Relaxed crystal structures

Na2Sn(OH)6 (R-3), relaxed in r2SCAN+rVV10:
{"group": "R-3", "cell": {"a": 5.875, "c": 13.921}, "sites": [["Sn", "3a", 0, 0, 0], ["Na", "6c", 0, 0, 0.333], ["O", "18f", 0.2943, 0.9983, 0.0813], ["H", "18f", 0.2398, 0.9611, 0.1476]]}

NaGeP (P63mc), relaxed in r2SCAN+rVV10:
{"group": "P6_3mc", "cell": {"a": 3.632, "c": 11.189}, "sites": [["Ge", "2a", 0, 0, 0], ["P", "2b", "1/3", "2/3", 0.1041], ["Na", "2b", "2/3", "1/3", 0.2918]]}

NaLiSn2N2 (Pmc21), relaxed in r2SCAN+rVV10:
{"group": "Pmc2_1", "cell": {"a": 3.276, "b": 5.678, "c": 10.553}, "sites": [["Sn", "2a", 0, -0.0145, 0.995], ["Sn", "2b", 0.5, 0.4879, 0.0056], ["N", "2a", 0, 0.3125, 0.109], ["N", "2b", 0.5, 0.827, 0.1029], ["Na", "2a", 0, 0.6576, 0.2511], ["Li", "2b", 0.5, 0.1448, 0.2139]]}

Na2Sn3ON2 (Cm), relaxed in r2SCAN+rVV10:
{"group": "Cm", "cell": {"a": 16.856, "b": 3.305, "c": 5.573, "beta": 91.42}, "sites": [["Sn", "2a", 0, 0, 0], ["Sn", "2a", 0.3342, 0, 0.0032], ["Sn", "2a", 0.672, 0, -0.0336], ["O", "2a", 0.1199, 0, 0.1591], ["N", "2a", 0.4474, 0, 0.1944], ["N", "2a", 0.7777, 0, 0.1937], ["Na", "2a", 0.2155, 0, 0.466], ["Na", "2a", 0.9066, 0, 0.4856]]}

NaSnP (R3m), relaxed in r2SCAN+rVV10:
{"group": "R3m", "cell": {"a": 3.868, "c": 17.794}, "sites": [["Sn", "3a", 0, 0, 0], ["P", "3a", 0, 0, 0.741], ["Na", "3a", 0, 0, 0.5168]]}
